Relaxed structures from a DFT study of N on O's site in amorphous In-Ga-Zn oxide (In:Ga:Zn = 2:3:1)

They can include metastable forms and reference structures, such as a clean host or a free molecule. Learned potentials proposed many of the starting structures, and made any amorphous part.

A periodic cell (Ga36In24NO101Zn12, charge +1), relaxed in r2SCAN:
174
Lattice="12.9819 0 0 0 12.9819 0 0 0 12.9819" pbc="T T T"
N 12.43 6.622 0.052
Ga 8.666 4.769 0.248
O 0.331 9.607 0.295
Ga 2.949 3.16 0.471
O 2.285 12.065 0.621
O 7.232 3.707 0.792
O 3.591 9.012 0.804
Ga 8.825 10.628 0.922
O 7.011 10.847 0.914
O 6.596 7.911 1.031
In 1.115 0.81 1.102
O 12.894 2.58 1.07
O 1.997 4.702 1.14
O 11.539 7.315 1.053
O 4.509 4.052 1.168
Ga 3.575 5.673 1.243
O 10.118 4.234 1.274
Ga 0.616 5.915 1.311
In 6.786 12.914 1.291
O 9.295 8.876 1.39
In 11.393 9.402 1.401
In 3.916 11.02 1.48
Zn 1.716 9.049 1.587
Ga 5.014 8.303 1.833
O 10.372 1.115 1.903
O 2.828 1.898 1.91
Ga 6.011 3.814 2.18
O 1.499 7.288 2.158
Ga 8.009 7.874 2.24
O 4.892 12.669 2.18
Ga 9.775 2.8 2.388
O 8.473 6.104 2.518
In 10.621 6.114 2.549
O 4.288 6.765 2.491
O 9.8 11.168 2.555
Ga 12.673 3.339 2.677
O 12.548 5.177 2.681
Ga 4.186 1.195 2.931
O 5.064 9.752 2.946
O 8 0.329 3.033
O 12.642 9.914 3.04
O 5.741 2.196 3.065
O 2.511 10.354 3.098
O 0.821 12.955 3.108
Ga 9.822 12.884 3.171
O 8.277 3.121 3.433
O 6.137 4.989 3.56
Ga 0.937 11.173 3.553
O 11.123 3.033 3.696
O 10.835 7.886 3.85
O 7.958 8.768 3.864
O 0.894 2.818 3.981
Zn 1.572 7.125 4.02
Ga 7.175 1.583 4.123
Ga 7.95 4.904 4.088
Zn 9.348 10.082 4.124
O 2.413 5.42 4.324
Ga 1.52 1.145 4.378
Ga 3.96 9.757 4.416
In 4.412 6.122 4.478
O 3.358 1.037 4.588
O 9.793 5.423 4.596
Ga 12.098 9.019 4.627
O 10.669 0.071 4.813
O 5.993 0.198 4.856
O 3.252 8.086 4.87
Ga 1.31 4.241 5.102
Ga 11.028 4.184 5.145
O 6.078 7.195 5.337
Zn 9.867 7.244 5.43
O 0.384 7.908 5.393
O 10.89 10.189 5.432
O 0.651 10.9 5.378
Ga 7.087 8.718 5.501
O 12.628 4.951 5.604
O 5.714 10.044 5.563
O 8.266 10.912 5.692
Ga 6.659 11.732 5.748
Zn 12.083 12.041 5.785
O 0.865 0.433 5.95
O 7.847 1.831 5.87
O 7.468 4.622 5.951
O 3.198 10.597 6.035
In 9.795 1.286 6.227
In 4.715 0.955 6.342
O 4.575 5.213 6.378
O 2.037 3.42 6.54
Ga 1.911 11.917 6.519
O 10.403 3.239 6.578
Ga 6.293 5.878 6.592
O 8.501 8.075 6.565
In 2.09 8.608 6.559
Ga 7.296 3.13 7.117
In 12.712 6.436 7.159
O 10.846 7.215 7.181
In 9.773 10.812 7.158
O 3.049 0.342 7.423
O 1.784 6.458 7.445
O 5.811 12.224 7.355
O 5.552 2.476 7.481
In 4.771 10.244 7.552
O 12.278 1.586 7.745
In 1.396 1.831 7.691
O 9.515 12.856 7.676
In 3.123 4.845 7.762
O 11.781 11.452 7.86
Ga 11.412 3.199 8.138
O 3.646 8.504 8.095
Ga 9.384 7.742 8.209
O 0.665 8.78 8.153
O 6.558 6.287 8.29
O 6.41 9.202 8.329
O 1.512 11.515 8.286
O 12.387 4.693 8.473
O 8.124 3.558 8.652
O 9.482 9.579 8.848
Ga 0.11 10.427 8.757
In 11.13 0.24 8.991
O 2.876 3.23 9.04
Zn 4.739 2.562 9.279
In 2.144 7.559 9.331
In 5.372 7.638 9.332
O 4.137 11.249 9.261
Zn 5.712 12.546 9.321
Ga 2.731 12.692 9.293
O 10.497 2.239 9.39
O 3.753 6.097 9.592
Zn 7.58 9.862 9.619
O 1.494 1.12 9.669
O 9.055 6.671 9.653
In 7.468 5.156 9.788
O 4.371 0.782 10.084
Ga 12.658 5.028 10.298
O 0.565 6.625 10.29
O 7.063 11.666 10.368
O 5.661 3.845 10.482
O 12.555 10.359 10.544
O 10.093 12.264 10.615
O 7.877 1.509 10.741
Ga 2.01 2.685 10.705
Ga 9.359 2.692 10.701
Ga 3.663 10.386 10.85
In 10.291 10.069 10.93
O 6.205 6.447 10.991
O 2.254 8.925 11.008
O 5.013 9.039 10.972
O 2.394 11.822 10.965
O 0.392 3.534 11.073
O 11.006 4.919 11.085
Ga 4.428 5.186 11.132
O 11.009 8.153 11.113
Ga 8.321 12.773 11.087
Ga 10.141 6.542 11.224
O 8.356 4.047 11.462
O 8.075 9.369 11.46
O 3.264 3.799 11.682
In 0.067 8.157 11.665
In 6.596 2.708 11.974
Zn 6.405 10.393 12.045
O 10.426 2.104 12.123
Zn 7.319 7.598 12.149
Zn 3.708 8.081 12.1
In 0.763 11.319 12.125
In 3.832 0.235 12.159
O 4.644 11.266 12.327
O 2.277 1.654 12.366
Zn 11.959 3.206 12.413
O 3.921 6.309 12.55
O 8.883 6.466 12.595
In 10.637 0.199 12.932
O 5.654 1.135 12.906
O 12.639 12.862 12.878
O 10.494 10.782 12.957
O 8.557 12.707 12.95

A periodic cell (Ga36In24NO101Zn12, charge +1), relaxed in HSE06:
174
Lattice="12.9819 0 0 0 12.9819 0 0 0 12.9819" pbc="T T T"
N 12.449 6.643 0.082
Ga 8.674 4.758 0.216
O 0.332 9.604 0.283
Ga 2.943 3.166 0.478
O 2.281 12.055 0.617
O 7.226 3.717 0.764
O 3.6 9.017 0.811
Ga 8.841 10.635 0.93
O 7.029 10.858 0.898
O 11.536 7.307 1.045
In 1.136 0.796 1.097
O 12.928 2.567 1.076
O 2.019 4.735 1.138
O 6.598 7.921 1.054
O 4.514 4.033 1.173
Ga 3.619 5.661 1.227
O 10.093 4.242 1.279
Ga 0.629 5.931 1.337
In 6.785 12.905 1.278
O 9.308 8.889 1.414
In 11.405 9.385 1.389
In 3.904 11.027 1.483
Zn 1.725 9.049 1.581
Ga 5.014 8.31 1.85
O 10.359 1.127 1.9
O 2.823 1.9 1.912
Ga 6.027 3.801 2.171
O 1.44 7.323 2.206
O 4.887 12.676 2.159
Ga 8.017 7.889 2.253
Ga 9.767 2.811 2.389
In 10.624 6.111 2.549
O 4.268 6.773 2.492
O 8.489 6.132 2.556
O 9.774 11.192 2.562
Ga 12.678 3.329 2.675
O 12.536 5.16 2.663
Ga 4.183 1.195 2.924
O 7.987 0.349 3.007
O 5.035 9.761 2.957
O 12.606 9.93 3.046
O 5.729 2.2 3.072
O 2.494 10.357 3.096
O 0.831 12.954 3.103
Ga 9.806 12.903 3.167
O 8.258 3.128 3.412
O 6.133 4.993 3.535
Ga 0.92 11.173 3.548
O 11.124 3.028 3.681
O 10.841 7.856 3.865
O 7.947 8.788 3.869
O 0.896 2.816 3.984
Ga 7.159 1.577 4.112
Ga 7.943 4.907 4.079
Zn 1.577 7.125 4.053
Zn 9.33 10.109 4.134
O 2.413 5.417 4.347
Ga 1.522 1.141 4.376
Ga 3.931 9.755 4.422
In 4.409 6.106 4.468
O 3.361 1.036 4.58
O 9.792 5.391 4.604
Ga 12.082 9.011 4.625
O 10.642 0.083 4.813
O 6.003 0.183 4.865
O 3.242 8.088 4.89
Ga 1.31 4.23 5.109
Ga 11.033 4.161 5.139
O 6.061 7.186 5.325
Zn 9.864 7.212 5.435
O 0.376 7.926 5.414
O 10.883 10.185 5.437
O 0.646 10.931 5.371
Ga 7.077 8.699 5.495
O 12.626 4.946 5.593
O 5.714 10.028 5.578
O 8.271 10.927 5.708
O 7.837 1.853 5.845
Ga 6.65 11.71 5.755
Zn 12.065 12.04 5.781
O 7.435 4.631 5.93
O 0.872 0.454 5.953
O 3.187 10.593 6.042
In 9.753 1.276 6.225
In 4.711 0.93 6.33
O 4.557 5.222 6.377
Ga 1.9 11.924 6.522
O 10.457 3.183 6.565
O 2.008 3.436 6.571
Ga 6.274 5.884 6.591
O 8.487 8.049 6.56
In 2.085 8.602 6.576
Ga 7.255 3.139 7.087
In 12.702 6.414 7.145
O 10.853 7.214 7.181
In 9.778 10.808 7.16
O 3.055 0.336 7.415
O 5.532 2.455 7.449
O 5.798 12.205 7.351
O 1.761 6.464 7.465
In 4.761 10.23 7.556
In 1.417 1.822 7.696
O 9.518 12.849 7.663
O 12.322 1.577 7.835
In 3.111 4.864 7.762
O 11.77 11.453 7.865
Ga 11.428 3.18 8.148
O 3.639 8.5 8.098
Ga 9.388 7.742 8.197
O 0.692 8.812 8.169
O 6.526 6.282 8.288
O 1.494 11.551 8.288
O 6.39 9.202 8.352
O 12.366 4.698 8.475
O 8.066 3.57 8.618
O 9.48 9.575 8.834
Ga 0.11 10.445 8.764
In 11.108 0.237 8.985
O 2.91 3.267 9.046
Zn 4.751 2.558 9.264
In 2.139 7.574 9.339
In 5.369 7.638 9.342
O 4.126 11.239 9.26
Zn 5.714 12.523 9.316
Ga 2.741 12.689 9.296
O 10.446 2.233 9.355
O 3.747 6.117 9.601
O 9.052 6.667 9.633
Zn 7.588 9.862 9.617
O 1.557 1.145 9.67
In 7.465 5.155 9.77
O 4.393 0.774 10.082
Ga 12.661 5.042 10.294
O 0.571 6.636 10.3
O 7.073 11.669 10.374
O 5.66 3.837 10.498
O 12.553 10.37 10.547
O 10.094 12.246 10.599
Ga 2.039 2.702 10.7
Ga 9.387 2.676 10.726
O 7.907 1.504 10.771
In 10.296 10.066 10.937
Ga 3.66 10.384 10.855
O 0.411 3.543 11.046
O 6.221 6.447 10.973
O 2.266 8.919 11.017
O 5.017 9.045 10.978
O 2.392 11.818 10.967
O 11.017 4.943 11.08
Ga 4.428 5.184 11.121
O 11.009 8.156 11.111
Ga 8.336 12.763 11.095
Ga 10.131 6.548 11.204
O 8.372 4.038 11.441
O 8.087 9.37 11.457
O 3.256 3.818 11.694
In 0.056 8.143 11.674
In 6.607 2.7 11.962
Zn 6.407 10.4 12.039
In 3.848 0.236 12.143
O 10.485 2.082 12.104
Zn 3.719 8.081 12.107
In 0.762 11.317 12.122
Zn 7.318 7.597 12.155
O 4.635 11.272 12.331
O 2.309 1.656 12.369
Zn 12.028 3.165 12.399
O 3.972 6.31 12.55
O 8.881 6.458 12.58
O 5.678 1.123 12.89
O 12.646 12.853 12.889
In 10.651 0.197 12.952
O 10.505 10.769 12.963
O 8.585 12.7 12.951

A periodic cell (Ga36In24NO101Zn12, net moment 1 μB), relaxed in r2SCAN:
174
Lattice="12.9819 0 0 0 12.9819 0 0 0 12.9819" pbc="T T T"
In 10.633 0.184 0.003
O 10.488 10.759 0.003
O 0.38 9.517 0.196
Ga 8.635 4.744 0.308
Ga 2.877 3.208 0.526
O 2.261 12.038 0.609
O 3.612 9.024 0.748
O 7.12 3.783 0.806
O 7.032 10.836 0.893
O 6.593 7.914 1.031
Ga 8.843 10.593 0.988
In 1.101 0.797 1.087
O 12.815 2.511 1.089
Ga 0.365 6.047 1.121
O 1.796 4.61 1.204
O 11.755 7.208 1.209
O 4.347 4.16 1.289
O 10.1 4.218 1.298
Ga 3.256 5.774 1.346
In 11.432 9.234 1.252
In 6.786 12.9 1.296
O 9.307 8.829 1.408
Zn 1.75 9.02 1.534
In 3.913 11.026 1.458
Ga 4.995 8.287 1.813
O 10.366 1.086 1.946
O 2.811 1.868 1.919
O 1.682 7.15 1.914
Ga 5.888 3.911 2.197
O 4.893 12.667 2.19
Ga 7.987 7.847 2.252
Ga 9.877 2.8 2.451
O 4.327 6.746 2.491
Ga 12.815 3.419 2.639
O 12.565 5.228 2.647
O 8.485 6.092 2.564
In 10.626 6.161 2.604
O 9.727 11.168 2.599
Ga 4.195 1.209 2.925
O 5.053 9.774 2.889
O 12.607 9.931 2.935
O 7.963 0.348 3.038
O 2.477 10.324 3.041
O 5.727 2.25 3.073
O 0.821 12.979 3.097
Ga 9.767 12.873 3.21
O 8.352 3.11 3.482
Ga 0.913 11.179 3.481
O 6.168 5 3.623
O 11.248 3.063 3.701
Zn 1.576 7.087 3.84
O 7.902 8.782 3.837
O 10.741 7.971 3.927
O 0.968 2.883 3.994
Ga 7.174 1.634 4.116
Ga 7.992 4.888 4.113
Zn 9.45 9.897 4.059
O 2.453 5.443 4.311
Ga 1.534 1.181 4.36
Ga 3.986 9.78 4.385
In 4.456 6.175 4.497
O 3.372 1.027 4.583
O 9.861 5.4 4.622
Ga 12.123 9.066 4.568
O 3.297 8.094 4.774
O 10.596 0.1 4.852
O 6.021 0.218 4.865
Ga 11.116 4.165 5.183
Ga 1.34 4.306 5.152
O 0.462 7.963 5.154
O 0.618 10.962 5.31
O 6.099 7.282 5.394
O 10.911 10.227 5.413
Zn 9.954 7.175 5.529
Ga 7.147 8.803 5.535
O 5.668 10.078 5.521
O 12.668 4.979 5.725
Ga 6.655 11.731 5.742
Zn 12.05 12.073 5.745
O 8.18 10.731 5.757
O 0.864 0.486 5.936
O 7.814 1.879 5.893
O 7.516 4.676 5.988
O 3.161 10.607 5.99
In 4.719 0.97 6.336
In 9.745 1.309 6.293
O 4.634 5.26 6.403
In 2.082 8.545 6.417
Ga 1.891 11.94 6.476
O 10.484 3.213 6.619
O 2.082 3.42 6.551
Ga 6.351 5.954 6.613
O 8.539 8.031 6.599
Ga 7.255 3.178 7.132
In 9.769 10.752 7.142
O 1.824 6.444 7.335
O 10.887 7.171 7.271
O 5.809 12.23 7.348
O 3.058 0.35 7.407
O 5.519 2.509 7.486
In 12.714 6.306 7.524
In 4.74 10.246 7.505
In 1.401 1.838 7.702
O 9.463 12.793 7.66
In 3.169 4.844 7.761
O 11.751 11.432 7.844
O 12.293 1.52 7.85
O 3.687 8.468 8.003
O 0.74 8.87 7.999
Ga 11.437 3.137 8.239
O 6.603 6.319 8.331
Ga 9.396 7.699 8.25
O 6.399 9.222 8.3
O 1.48 11.59 8.255
O 8.062 3.573 8.686
O 12.392 4.572 8.698
Ga 0.122 10.441 8.688
O 9.503 9.54 8.878
In 11.075 0.177 8.995
O 2.887 3.257 9.065
In 2.157 7.592 9.205
O 4.129 11.24 9.233
O 10.35 2.158 9.335
Zn 4.733 2.569 9.303
In 5.357 7.65 9.318
Zn 5.72 12.53 9.309
Ga 2.741 12.691 9.273
O 3.716 6.119 9.624
Zn 7.574 9.85 9.597
O 1.546 1.124 9.675
O 9.079 6.654 9.727
O 0.245 6.818 9.672
In 7.436 5.155 9.851
O 4.395 0.772 10.084
O 7.057 11.641 10.373
O 5.632 3.864 10.524
O 12.57 10.277 10.488
Ga 12.809 5.169 10.591
O 10.06 12.21 10.62
Ga 9.301 2.627 10.713
Ga 2.005 2.679 10.725
O 7.81 1.479 10.76
Ga 3.679 10.392 10.835
O 2.281 8.906 10.907
O 2.391 11.802 10.945
O 6.145 6.453 11.021
O 5.015 9.04 10.968
In 10.253 10.032 10.959
O 0.365 3.455 11.058
Ga 8.303 12.752 11.113
Ga 4.375 5.205 11.198
O 11.102 5.016 11.342
Ga 10.104 6.548 11.32
In 0.134 8.203 11.445
O 11.004 8.155 11.419
O 8.068 9.331 11.433
O 8.363 4.018 11.498
O 3.245 3.789 11.717
In 6.559 2.716 12.007
Zn 6.412 10.383 12.042
O 10.424 2.052 12.089
Zn 3.689 8.047 12.061
In 0.766 11.298 12.11
In 3.826 0.252 12.152
N 0.442 6.223 12.22
Zn 7.275 7.591 12.166
O 4.651 11.286 12.309
O 2.271 1.645 12.385
Zn 11.949 3.167 12.406
O 3.793 6.298 12.612
O 8.814 6.447 12.649
O 12.629 12.83 12.85
O 5.639 1.135 12.934
O 8.555 12.729 12.963

A periodic cell (Ga36In24NO101Zn12, net moment 1 μB), relaxed in HSE06:
174
Lattice="12.9819 0 0 0 12.9819 0 0 0 12.9819" pbc="T T T"
In 10.646 0.187 0.026
O 10.492 10.743 0.001
O 0.373 9.52 0.187
Ga 8.64 4.734 0.282
Ga 2.879 3.216 0.531
O 2.254 12.028 0.605
O 7.112 3.792 0.784
O 3.622 9.034 0.751
O 7.042 10.85 0.874
Ga 8.848 10.599 0.985
In 1.123 0.788 1.082
O 12.846 2.498 1.098
Ga 0.366 6.064 1.129
O 6.594 7.922 1.05
O 1.804 4.629 1.19
O 11.752 7.224 1.237
O 4.342 4.16 1.308
O 10.075 4.224 1.305
Ga 3.269 5.777 1.338
In 11.434 9.238 1.254
In 6.784 12.893 1.285
O 9.311 8.843 1.427
Zn 1.752 9.024 1.518
In 3.898 11.034 1.462
Ga 4.993 8.296 1.824
O 10.357 1.098 1.948
O 2.813 1.871 1.915
O 1.678 7.161 1.919
Ga 5.895 3.909 2.189
O 4.888 12.676 2.168
Ga 7.991 7.858 2.263
Ga 9.872 2.813 2.457
O 4.314 6.759 2.5
Ga 12.819 3.415 2.64
O 12.548 5.216 2.622
O 8.5 6.118 2.6
In 10.626 6.167 2.614
O 9.706 11.183 2.601
Ga 4.197 1.213 2.918
O 5.027 9.786 2.895
O 12.577 9.957 2.939
O 7.952 0.363 3.013
O 2.46 10.321 3.035
O 0.845 0 3.092
O 5.723 2.254 3.074
Ga 9.752 12.884 3.201
O 8.344 3.115 3.474
Ga 0.905 11.183 3.478
O 6.169 5.005 3.607
O 11.252 3.064 3.694
Zn 1.604 7.099 3.847
O 7.892 8.795 3.843
O 10.739 7.962 3.947
O 0.972 2.889 3.999
Ga 7.166 1.631 4.105
Ga 7.989 4.891 4.109
Zn 9.44 9.907 4.062
O 2.454 5.446 4.335
Ga 1.542 1.187 4.357
Ga 3.973 9.774 4.396
In 4.458 6.164 4.494
O 3.382 1.037 4.577
O 9.865 5.38 4.631
Ga 12.113 9.067 4.561
O 10.576 0.108 4.844
O 3.3 8.091 4.793
O 6.036 0.204 4.877
O 0.478 8.004 5.137
Ga 11.123 4.153 5.183
Ga 1.337 4.307 5.163
O 0.612 10.997 5.304
O 6.093 7.273 5.392
O 10.904 10.227 5.419
Zn 9.96 7.151 5.541
Ga 7.145 8.787 5.538
O 5.661 10.061 5.534
O 12.664 4.98 5.726
Zn 12.025 12.063 5.738
O 8.172 10.716 5.782
Ga 6.644 11.706 5.75
O 0.879 0.508 5.937
O 7.813 1.893 5.872
O 7.492 4.679 5.974
O 3.15 10.603 5.994
In 4.72 0.946 6.327
In 9.72 1.305 6.28
O 4.62 5.261 6.403
In 2.077 8.533 6.428
Ga 1.883 11.945 6.477
O 10.523 3.168 6.608
O 2.048 3.435 6.584
Ga 6.336 5.954 6.616
O 8.53 8 6.603
Ga 7.23 3.18 7.109
In 9.769 10.747 7.146
O 1.805 6.446 7.35
O 10.901 7.173 7.281
O 5.796 12.208 7.345
O 3.064 0.343 7.399
O 5.513 2.482 7.461
In 12.705 6.275 7.546
In 4.726 10.23 7.509
O 9.47 12.788 7.633
In 1.408 1.823 7.696
In 3.16 4.86 7.76
O 12.317 1.507 7.913
O 11.738 11.424 7.853
O 3.677 8.462 8.005
O 0.765 8.892 8.015
Ga 11.44 3.115 8.247
Ga 9.403 7.696 8.246
O 6.566 6.306 8.334
O 6.375 9.219 8.322
O 1.459 11.622 8.255
O 8.023 3.582 8.659
O 12.364 4.565 8.71
Ga 0.124 10.452 8.693
O 9.495 9.535 8.867
In 11.053 0.17 8.983
O 2.927 3.296 9.075
In 2.153 7.599 9.209
O 4.113 11.231 9.23
O 10.322 2.148 9.319
Zn 4.748 2.567 9.289
In 5.349 7.647 9.327
Zn 5.716 12.508 9.305
Ga 2.744 12.691 9.271
O 3.711 6.138 9.636
Zn 7.575 9.851 9.595
O 1.597 1.155 9.666
O 9.071 6.645 9.71
O 0.255 6.812 9.677
In 7.43 5.149 9.837
O 4.41 0.765 10.081
O 7.062 11.646 10.379
O 5.642 3.858 10.537
O 12.577 10.276 10.492
Ga 12.802 5.178 10.6
O 10.055 12.185 10.594
Ga 9.333 2.615 10.738
Ga 2.039 2.699 10.719
O 7.844 1.474 10.793
Ga 3.668 10.393 10.836
O 2.278 8.899 10.912
O 2.38 11.8 10.942
O 6.152 6.449 11.011
O 5.007 9.045 10.969
In 10.243 10.023 10.963
O 0.403 3.481 11.059
Ga 8.318 12.74 11.12
Ga 4.383 5.208 11.195
O 11.098 5.019 11.331
Ga 10.097 6.542 11.299
O 10.999 8.149 11.382
In 0.122 8.213 11.436
O 8.07 9.331 11.431
O 8.376 4.007 11.484
O 3.264 3.793 11.729
In 6.573 2.71 11.998
Zn 6.403 10.391 12.033
In 3.842 0.257 12.136
O 10.479 2.031 12.077
Zn 3.688 8.049 12.066
In 0.764 11.299 12.111
N 0.421 6.249 12.227
Zn 7.274 7.584 12.176
O 4.635 11.293 12.306
O 2.298 1.644 12.384
Zn 12.012 3.13 12.397
O 3.82 6.3 12.615
O 8.815 6.438 12.635
O 5.664 1.124 12.915
O 12.631 12.819 12.868
O 8.584 12.716 12.966

A periodic cell (Ga36In24NO101Zn12, charge -1), relaxed in r2SCAN:
174
Lattice="12.9819 0 0 0 12.9819 0 0 0 12.9819" pbc="T T T"
Ga 8.648 4.686 0.253
O 0.301 9.669 0.34
Ga 2.902 3.192 0.544
O 3.422 9.01 0.676
O 2.217 12.102 0.659
O 7.095 3.802 0.759
O 7.001 10.842 0.82
O 12.8 2.575 1.003
O 6.544 7.919 1.021
Ga 8.762 10.493 0.97
In 1.031 0.853 1.103
Ga 0.33 6.394 1.099
O 11.688 7.406 1.129
O 10.1 4.22 1.261
O 1.765 4.563 1.278
In 6.756 12.896 1.284
O 4.327 4.092 1.444
O 9.239 8.766 1.428
In 11.354 9.427 1.407
In 3.86 11.006 1.44
Ga 3.267 5.685 1.503
Ga 4.854 8.235 1.636
Zn 1.646 9.172 1.705
O 10.358 1.066 1.845
O 2.821 1.828 1.923
O 1.677 7.28 2.036
Ga 5.947 3.9 2.219
O 4.89 12.623 2.192
Ga 7.884 7.825 2.295
Ga 10.03 2.794 2.427
Ga 0.11 3.654 2.427
O 12.542 5.392 2.483
In 10.585 6.217 2.499
O 4.353 6.742 2.544
O 9.757 11.082 2.548
O 8.461 6.091 2.576
O 4.932 9.697 2.796
Ga 4.255 1.199 2.892
O 7.966 0.256 3.02
O 5.828 2.187 2.996
O 12.616 10.041 3.039
Ga 9.775 12.83 3.087
O 0.813 0.133 3.165
O 2.436 10.441 3.156
O 8.467 3.052 3.477
O 11.47 3.111 3.536
Ga 0.881 11.323 3.615
O 6.237 4.936 3.684
O 1.127 3.046 3.871
Zn 1.649 7.204 3.941
O 10.786 7.919 3.902
O 7.843 8.788 3.852
Ga 7.244 1.594 4.09
Ga 8.076 4.831 4.13
Zn 9.408 9.849 4.061
O 2.538 5.531 4.24
Ga 1.673 1.364 4.302
Ga 3.964 9.8 4.381
O 9.93 5.348 4.547
In 4.531 6.239 4.545
O 3.481 1.081 4.572
Ga 12.078 9.088 4.604
O 10.555 0.128 4.713
O 6.072 0.213 4.889
O 3.321 8.128 4.871
Ga 11.204 4.097 5.053
Ga 1.478 4.377 5.121
O 0.513 8.139 5.176
O 6.166 7.302 5.444
O 10.798 10.107 5.419
O 0.496 11.345 5.425
Zn 10.087 7.065 5.543
O 5.568 10.101 5.485
O 12.743 4.973 5.601
Ga 7.179 8.823 5.614
Zn 12.243 12.838 5.673
O 8.079 10.598 5.807
Ga 6.612 11.694 5.772
O 7.804 1.886 5.892
O 1.022 0.869 5.971
O 7.623 4.683 6.057
O 3.036 10.635 6.063
In 9.655 1.116 6.283
In 4.773 0.999 6.36
O 10.433 3.145 6.43
O 2.415 3.537 6.426
O 4.751 5.298 6.424
In 2.062 8.573 6.525
Ga 1.875 12.097 6.549
O 8.644 7.914 6.597
Ga 6.467 5.984 6.655
In 9.749 10.569 7.138
Ga 7.349 3.172 7.169
O 11.682 0.915 7.265
O 1.822 6.424 7.33
O 10.965 6.846 7.322
O 5.748 12.213 7.356
O 3.089 0.41 7.452
O 5.612 2.514 7.542
In 4.659 10.232 7.51
In 12.77 5.829 7.607
O 9.171 12.565 7.62
In 1.581 2.163 7.728
In 3.3 4.963 7.798
Ga 11.492 2.719 7.878
O 12.966 3.688 8.109
O 3.642 8.434 8.069
O 0.773 8.899 8.164
O 6.368 9.179 8.161
O 11.517 11.132 8.194
Ga 9.489 7.539 8.256
O 1.31 11.759 8.292
O 6.592 6.302 8.401
O 8.194 3.514 8.759
Ga 0.112 10.458 8.805
O 9.4 9.367 8.885
In 10.782 12.922 8.948
O 2.971 3.339 9.079
O 10.498 2.023 9.242
O 4.009 11.22 9.238
Zn 4.786 2.57 9.335
In 2.061 7.547 9.275
Zn 5.613 12.478 9.313
Ga 2.656 12.742 9.303
In 5.315 7.67 9.369
O 1.492 1.264 9.625
O 0.266 6.436 9.602
Zn 7.474 9.777 9.551
O 3.704 6.151 9.723
O 9.166 6.463 9.718
In 7.441 5.138 9.897
O 4.344 0.784 10.09
Ga 9.223 2.599 10.425
O 6.957 11.579 10.361
O 7.732 1.446 10.602
O 5.664 3.864 10.551
O 12.586 10.32 10.63
Ga 2.045 2.762 10.743
O 9.898 12.156 10.685
O 2.249 8.94 10.906
O 5.107 9.115 10.897
In 10.101 9.984 10.935
Ga 3.649 10.301 10.87
O 2.363 11.846 10.971
Ga 0.168 5.395 11.129
O 6.147 6.42 11.061
Ga 8.142 12.732 11.112
O 0.466 3.605 11.161
O 10.957 8.133 11.23
Ga 4.465 5.289 11.315
Ga 10.149 6.489 11.328
O 8.034 9.277 11.404
O 8.408 3.956 11.457
O 11.345 5.132 11.584
In 12.97 8.407 11.576
O 3.296 3.865 11.778
O 10.365 2.064 11.893
In 6.597 2.664 11.987
Zn 6.323 10.303 12.007
In 3.786 0.237 12.155
Zn 7.258 7.567 12.201
In 0.755 11.383 12.167
Zn 11.852 3.194 12.319
N 0.931 6.679 12.301
Zn 2.733 7.651 12.337
O 4.58 11.271 12.341
O 2.276 1.685 12.374
O 8.817 6.399 12.614
In 10.542 0.223 12.849
O 3.985 6.328 12.834
O 5.603 1.133 12.917
O 8.442 12.885 12.929
O 12.55 12.865 12.892
O 10.367 10.745 12.955
